Relaxed surfaces of AgGaTe2 (I-42d)

Miller indices refer to the conventional cell with roughly a = 6.3 Å, c = 12.1 Å. A slab's termination, or an adsorbate's site, needn't be the most stable one. Unless it was free, the lattice is the bulk crystal's, which may come from another functional.

A (001) slab with Te2 beyond the crystal's formula (Ag4Ga4Te10), relaxed in r2SCAN+rVV10:
18
Lattice="6.3265 0 0 0 6.3265 0 0 0 26.4491" pbc="T T F"
Te 5.253 2.245 7.206
Te 1.074 4.081 7.206
Ag 0 0 8.574
Ga 3.163 3.163 8.732
Te 1.729 1.497 10.2
Te 4.598 4.829 10.2
Ag 0 3.163 11.607
Ga 3.163 0 11.783
Te 4.745 1.522 13.225
Te 1.582 4.805 13.225
Ga 0 0 14.666
Ag 3.163 3.163 14.842
Te 1.434 1.497 16.249
Te 4.892 4.829 16.249
Ga 0 3.163 17.717
Ag 3.163 0 17.875
Te 4.237 2.245 19.243
Te 2.089 4.081 19.243

A (001) slab with Ag2Te4 beyond the crystal's formula (Ag8Ga6Te16), relaxed in r2SCAN+rVV10:
30
Lattice="6.3265 0 0 0 12.6531 0 0 0 26.4491" pbc="T T F"
Te 4.249 2.258 7.226
Te 2.078 4.069 7.226
Ga 0 3.163 8.761
Ag 3.621 0.529 9.223
Ag 2.706 5.798 9.223
Te 1.45 7.993 10.098
Te 4.877 10.987 10.098
Te 1.308 1.494 10.321
Te 5.018 4.832 10.321
Ag 3.163 3.163 11.608
Ag 3.163 9.49 11.65
Ga 0.224 6.474 11.758
Ga 6.102 12.506 11.758
Te 4.798 7.837 13.193
Te 1.528 11.143 13.193
Te 4.692 1.51 13.256
Te 1.635 4.816 13.256
Ga 2.939 0.147 14.691
Ga 3.387 6.179 14.691
Ag 0 3.163 14.799
Ag 0 9.49 14.841
Te 1.855 7.821 16.129
Te 4.472 11.159 16.129
Te 1.713 1.666 16.351
Te 4.613 4.66 16.351
Ag 5.869 6.855 17.226
Ag 0.458 12.124 17.226
Ga 3.163 9.49 17.688
Te 5.241 8.584 19.223
Te 1.086 10.395 19.223

A (001) slab with Ag4Te6 beyond the crystal's formula (Ag10Ga6Te18), relaxed in r2SCAN+rVV10:
34
Lattice="6.3265 0 0 0 12.6531 0 0 0 29.4614" pbc="T T F"
Te 1.04 1.747 8.4
Te 5.112 10.918 8.404
Ag 3.071 0 8.526
Ga 6.236 0.009 9.932
Te 6.265 6.299 10.123
Ag 2.704 2.494 10.343
Ag 3.449 10.177 10.347
Te 4.738 1.426 11.725
Te 1.593 4.76 11.723
Te 4.6 7.869 11.684
Te 1.406 11.24 11.716
Ga 3.104 6.33 13.222
Ag 6.2 9.51 13.237
Ga 3.071 12.651 13.181
Ag 6.285 3.131 13.253
Te 4.58 4.745 14.731
Te 1.632 7.933 14.686
Te 4.504 11.071 14.731
Te 1.632 1.557 14.775
Ga 3.104 3.16 16.239
Ag 6.285 6.358 16.208
Ag 6.2 12.632 16.224
Ga 3.071 9.492 16.281
Te 1.593 4.73 17.738
Te 4.738 8.064 17.737
Te 1.406 10.903 17.745
Te 4.6 1.621 17.777
Ag 2.704 6.996 19.118
Ag 3.449 11.965 19.114
Te 6.265 3.191 19.338
Ga 6.236 9.48 19.529
Ag 3.071 9.49 20.936
Te 1.04 7.742 21.061
Te 5.112 11.225 21.058

A (001) slab with Ga2Te6 beyond the crystal's formula (Ag8Ga10Te22), relaxed in r2SCAN+rVV10:
40
Lattice="6.3265 0 0 0 12.6531 0 0 0 32.4737" pbc="T T F"
Te 0.892 12.135 8.984
Te 1.653 7.673 9.968
Ga 2.231 10.184 10.032
Te 2.294 1.917 10.067
Te 4.257 4.302 10.117
Te 4.623 10.922 10.624
Ag 0.133 3.2 11.404
Ga 3.243 6.201 11.604
Ga 3.398 0.268 11.837
Ag 0.439 9.243 11.917
Te 1.583 4.838 13.161
Te 4.776 7.744 13.166
Te 1.711 11.361 13.24
Te 4.979 1.68 13.316
Ag 3.225 9.504 14.637
Ag 3.118 3.184 14.739
Ga 0.011 6.272 14.691
Ga 0.048 0.052 14.811
Te 1.53 7.899 16.13
Te 4.871 4.745 16.237
Te 4.888 11.071 16.237
Te 1.53 1.591 16.343
Ag 3.118 6.306 17.735
Ga 0.048 9.438 17.662
Ga 0.011 3.217 17.783
Ag 3.225 12.639 17.837
Te 4.979 7.81 19.157
Te 1.711 10.782 19.233
Te 4.776 1.746 19.308
Te 1.583 4.651 19.313
Ag 0.439 0.247 20.557
Ga 3.398 9.222 20.637
Ga 3.243 3.289 20.869
Ag 0.133 6.29 21.069
Te 4.623 11.221 21.85
Te 4.257 5.188 22.357
Te 2.294 7.573 22.406
Ga 2.231 11.959 22.442
Te 1.653 1.817 22.505
Te 0.892 10.008 23.49

A (001) slab with Ga2Te6 beyond the crystal's formula (Ag8Ga10Te22, net moment 2 μB), relaxed in r2SCAN+rVV10:
40
Lattice="6.3265 0 0 0 12.6531 0 0 0 32.4737" pbc="T T F"
Te 0.887 12.069 8.937
Te 1.663 7.652 9.982
Ga 2.243 10.159 10.017
Te 2.315 1.967 10.051
Te 4.24 4.263 10.134
Te 4.637 10.95 10.587
Ag 0.139 3.163 11.422
Ga 3.224 6.174 11.634
Ga 3.388 0.287 11.81
Ag 0.426 9.26 11.892
Te 1.565 4.825 13.188
Te 4.78 7.733 13.155
Te 1.721 11.362 13.224
Te 4.973 1.668 13.32
Ag 3.239 9.503 14.621
Ga 0.009 6.283 14.705
Ga 0.05 0.036 14.801
Ag 3.118 3.169 14.752
Te 1.528 7.921 16.128
Te 4.866 4.745 16.237
Te 4.886 11.071 16.237
Te 1.528 1.569 16.345
Ag 3.118 6.321 17.722
Ga 0.05 9.454 17.673
Ga 0.009 3.207 17.769
Ag 3.239 12.64 17.853
Te 4.973 7.822 19.153
Te 1.721 10.781 19.25
Te 4.78 1.757 19.319
Te 1.565 4.665 19.286
Ag 0.426 0.229 20.582
Ga 3.388 9.203 20.663
Ga 3.224 3.316 20.839
Ag 0.139 6.327 21.052
Te 4.637 11.193 21.887
Te 4.24 5.226 22.34
Te 2.315 7.523 22.423
Te 1.663 1.838 22.492
Ga 2.243 11.984 22.457
Te 0.887 10.074 23.536

A (001) slab with Te6 beyond the crystal's formula (Ag8Ga8Te22), relaxed in r2SCAN+rVV10:
38
Lattice="6.3265 0 0 0 12.6531 0 0 0 32.4737" pbc="T T F"
Te 0.939 1.429 9.07
Te 4.658 2.074 10.015
Te 1.776 3.88 10.102
Te 4.322 8.783 10.096
Te 2.147 10.65 10.262
Ag 3.425 0.164 11.634
Ga 0.052 9.657 11.685
Ga 6.263 3.156 11.83
Ag 3.683 6.924 11.936
Te 1.316 7.777 13.091
Te 1.489 1.513 13.218
Te 4.739 4.783 13.237
Te 4.925 11.144 13.302
Ag 3.099 9.363 14.495
Ga 0.098 0.004 14.815
Ag 3.118 3.096 14.764
Ga 6.259 6.289 14.774
Te 4.693 7.833 16.213
Te 1.691 11.11 16.203
Te 4.854 1.543 16.271
Te 1.529 4.821 16.26
Ga 3.095 6.364 17.7
Ag 6.281 9.557 17.709
Ga 3.262 12.65 17.659
Ag 6.263 3.29 17.979
Te 1.762 1.509 19.172
Te 1.576 7.87 19.236
Te 4.652 11.14 19.256
Te 4.479 4.876 19.383
Ag 0.52 5.729 20.538
Ga 3.1 9.497 20.643
Ga 3.215 2.996 20.788
Ag 0.262 12.489 20.84
Te 5.31 2.003 22.212
Te 1.159 3.87 22.378
Te 4.94 8.773 22.372
Te 1.494 10.579 22.459
Te 4.102 11.224 23.404

A (001) slab with Ga2Te4 beyond the crystal's formula (Ag6Ga8Te16, net moment 2 μB), relaxed in r2SCAN+rVV10:
30
Lattice="6.3265 0 0 0 12.6531 0 0 0 26.4491" pbc="T T F"
Te 4.276 5.074 7.139
Te 2.072 7.642 7.13
Ag 0.005 6.38 8.427
Ga 3.561 3.796 9.175
Ga 2.781 8.891 9.184
Te 4.837 1.727 10.051
Te 1.47 10.93 10.071
Te 1.402 4.695 10.245
Te 4.901 7.951 10.3
Ag 3.13 0.03 11.482
Ag 3.18 6.262 11.685
Ga 6.307 3.075 11.778
Ga 0.023 9.571 11.809
Te 1.567 1.582 13.225
Te 1.52 7.908 13.225
Te 4.795 11.177 13.175
Te 4.795 4.639 13.274
Ga 0.023 6.245 14.641
Ga 6.307 0.089 14.671
Ag 3.18 9.554 14.764
Ag 3.13 3.134 14.968
Te 4.901 7.865 16.149
Te 1.402 11.121 16.204
Te 4.837 1.437 16.398
Te 1.47 4.886 16.378
Ga 2.781 6.926 17.265
Ga 3.561 12.02 17.274
Ag 0.005 9.436 18.022
Te 2.072 8.174 19.32
Te 4.276 10.742 19.31

A (001) slab with Te8 beyond the crystal's formula (Ag8Ga8Te24), relaxed in r2SCAN+rVV10:
40
Lattice="6.3265 0 0 0 12.6531 0 0 0 32.4737" pbc="T T F"
Te 1.267 2.822 8.283
Te 5.024 3.517 8.282
Te 5.367 10.491 10.145
Te 0.987 8.462 10.151
Te 1.957 1.101 10.388
Te 4.352 5.237 10.393
Ag 3.182 9.475 11.579
Ga 6.23 6.578 11.7
Ga 0.104 12.384 11.702
Ag 3.149 3.171 11.872
Te 4.881 1.357 13.131
Te 1.426 4.96 13.163
Te 4.633 7.874 13.331
Te 1.724 11.086 13.309
Ga 3.264 0.013 14.716
Ag 6.238 3.203 14.69
Ga 3.067 6.307 14.729
Ag 0.078 9.43 14.808
Te 1.715 1.636 16.111
Te 4.557 4.745 16.237
Te 4.698 11.071 16.237
Te 1.715 7.854 16.362
Ag 0.078 0.06 17.665
Ga 3.067 3.182 17.745
Ag 6.238 6.287 17.784
Ga 3.264 9.476 17.758
Te 4.633 1.616 19.142
Te 1.724 11.057 19.164
Te 1.426 4.53 19.311
Te 4.881 8.133 19.343
Ag 3.149 6.319 20.602
Ga 6.23 2.912 20.773
Ga 0.104 9.759 20.772
Ag 3.182 0.015 20.895
Te 4.352 4.253 22.08
Te 1.957 8.389 22.086
Te 0.987 1.027 22.322
Te 5.367 11.652 22.329
Te 5.024 5.973 24.192
Te 1.267 6.668 24.191
